Relaxed crystal structures

CoMnTe2 (P-4m2), relaxed in r2SCAN+rVV10:
{"group": "P-4m2", "cell": {"a": 4.018, "c": 6.288}, "sites": [["Mn", "1a", 0, 0, 0], ["Co", "1b", 0.5, 0.5, 0], ["Te", "2g", 0, 0.5, 0.2718]]}

MgMn2Te3 (I4/mmm), relaxed in r2SCAN+rVV10:
{"group": "I4/mmm", "cell": {"a": 4.167, "c": 19.347}, "sites": [["Mg", "2a", 0, 0, 0], ["Te", "2b", 0, 0, 0.5], ["Te", "4e", 0, 0, 0.1622], ["Mn", "4d", 0, 0.5, 0.25]]}

MgMnGeTe3 (Pmn21), relaxed in r2SCAN+rVV10:
{"group": "Pmn2_1", "cell": {"a": 4.21, "b": 18.407, "c": 4.274}, "sites": [["Mn", "2a", 0, 0.0011, 0.5], ["Te", "2a", 0, 0.0908, 0], ["Ge", "2a", 0, 0.2685, 0.0617], ["Te", "2a", 0, 0.4222, 0.0091], ["Mg", "2a", 0, 0.5877, 0.0154], ["Te", "2a", 0, 0.743, 0.9934]]}

Ba2Zn4Mn2As2Te5 (I-4m2), relaxed in r2SCAN+rVV10:
{"group": "I-4m2", "cell": {"a": 4.238, "c": 46.024}, "sites": [["Te", "2a", 0, 0, 0], ["Zn", "4f", 0, 0.5, 0.0336], ["Te", "4e", 0, 0, 0.4329], ["Zn", "4f", 0, 0.5, 0.8995], ["Te", "4e", 0, 0, 0.1354], ["Ba", "4e", 0, 0, 0.3218], ["As", "4e", 0, 0, 0.2188], ["Mn", "2c", 0, 0.5, 0.25], ["Mn", "2d", 0, 0.5, 0.75]]}

Ba2Zn2Be2Mn2As2Te5 (I-4m2), relaxed in r2SCAN+rVV10:
{"group": "I-4m2", "cell": {"a": 4.16, "c": 45.073}, "sites": [["Te", "2a", 0, 0, 0], ["Zn", "4f", 0, 0.5, 0.0349], ["Te", "4e", 0, 0, 0.43], ["Be", "4f", 0, 0.5, 0.9004], ["Te", "4e", 0, 0, 0.1308], ["Ba", "4e", 0, 0, 0.3243], ["As", "4e", 0, 0, 0.2174], ["Mn", "2c", 0, 0.5, 0.25], ["Mn", "2d", 0, 0.5, 0.75]]}

Sr2Zn4Mn2As2Te5 (I-4m2), relaxed in r2SCAN+rVV10:
{"group": "I-4m2", "cell": {"a": 4.174, "c": 45.748}, "sites": [["Te", "2a", 0, 0, 0], ["Zn", "4f", 0, 0.5, 0.0343], ["Te", "4e", 0, 0, 0.4314], ["Zn", "4f", 0, 0.5, 0.8973], ["Te", "4e", 0, 0, 0.1387], ["Sr", "4e", 0, 0, 0.3202], ["As", "4e", 0, 0, 0.218], ["Mn", "2c", 0, 0.5, 0.25], ["Mn", "2d", 0, 0.5, 0.75]]}

Ba2Zn4Mn2As2Te5 (I-4m2), relaxed in HSE06:
{"group": "I-4m2", "cell": {"a": 4.285, "c": 46.559}, "sites": [["Te", "2a", 0, 0, 0], ["Zn", "4f", 0, 0.5, 0.0335], ["Te", "4e", 0, 0, 0.433], ["Zn", "4f", 0, 0.5, 0.8997], ["Te", "4e", 0, 0, 0.1353], ["Ba", "4e", 0, 0, 0.3224], ["As", "4e", 0, 0, 0.2179], ["Mn", "2c", 0, 0.5, 0.25], ["Mn", "2d", 0, 0.5, 0.75]]}

Ba2Zn4Mn2As2Te5 (P-3m1), relaxed in r2SCAN+rVV10:
{"group": "P-3m1", "cell": {"a": 4.357, "c": 26.291}, "sites": [["Mn", "2d", "1/3", "2/3", 0.0369], ["As", "2d", "1/3", "2/3", 0.94], ["Zn", "2d", "1/3", "2/3", 0.8489], ["Te", "2c", 0, 0, 0.1868], ["Zn", "2c", 0, 0, 0.2837], ["Te", "2d", "1/3", "2/3", 0.3231], ["Ba", "2d", "1/3", "2/3", 0.5832], ["Te", "1b", 0, 0, 0.5]]}

Ba2Zn4Mn2As2Te5 (I-4m2), relaxed in r2SCAN+rVV10:
{"group": "I-4m2", "cell": {"a": 4.219, "c": 47.079}, "sites": [["Te", "2a", 0, 0, 0], ["Zn", "4f", 0, 0.5, 0.0329], ["Te", "4e", 0, 0, 0.434], ["Mn", "4f", 0, 0.5, 0.8986], ["Te", "4e", 0, 0, 0.1373], ["Ba", "4e", 0, 0, 0.3202], ["As", "4e", 0, 0, 0.2186], ["Zn", "2c", 0, 0.5, 0.25], ["Zn", "2d", 0, 0.5, 0.75]]}
